Relaxed crystal structures

Mo3Ir (Pm-3n), relaxed in PBEsol:
{"group": "Pm-3n", "cell": {"a": 4.94}, "sites": [["Mo", "6c", 0.25, 0, 0.5], ["Ir", "2a", 0, 0, 0]]}
